Relaxed crystal structures

TaFeCo (Imma), relaxed in r2SCAN:
{"group": "Imma", "cell": {"a": 4.941, "b": 4.754, "c": 6.674}, "sites": [["Ta", "4e", 0, 0.25, 0.1302], ["Fe", "4b", 0, 0, 0.5], ["Co", "4d", 0.25, 0.25, 0.75]]}

VFeCo2 (P4/mmm), relaxed in r2SCAN:
{"group": "P4/mmm", "cell": {"a": 3.581, "c": 3.512}, "sites": [["V", "1a", 0, 0, 0], ["Fe", "1c", 0.5, 0.5, 0], ["Co", "2e", 0, 0.5, 0.5]]}

Sc4Fe3Co5 (P-6m2), relaxed in r2SCAN:
{"group": "P-6m2", "cell": {"a": 4.941, "c": 8.041}, "sites": [["Sc", "2h", "1/3", "2/3", 0.1913], ["Sc", "2i", "2/3", "1/3", 0.3136], ["Fe", "3j", 0.8315, 0.1685, 0], ["Co", "3k", 0.1669, 0.8331, 0.5], ["Co", "2g", 0, 0, 0.2482]]}
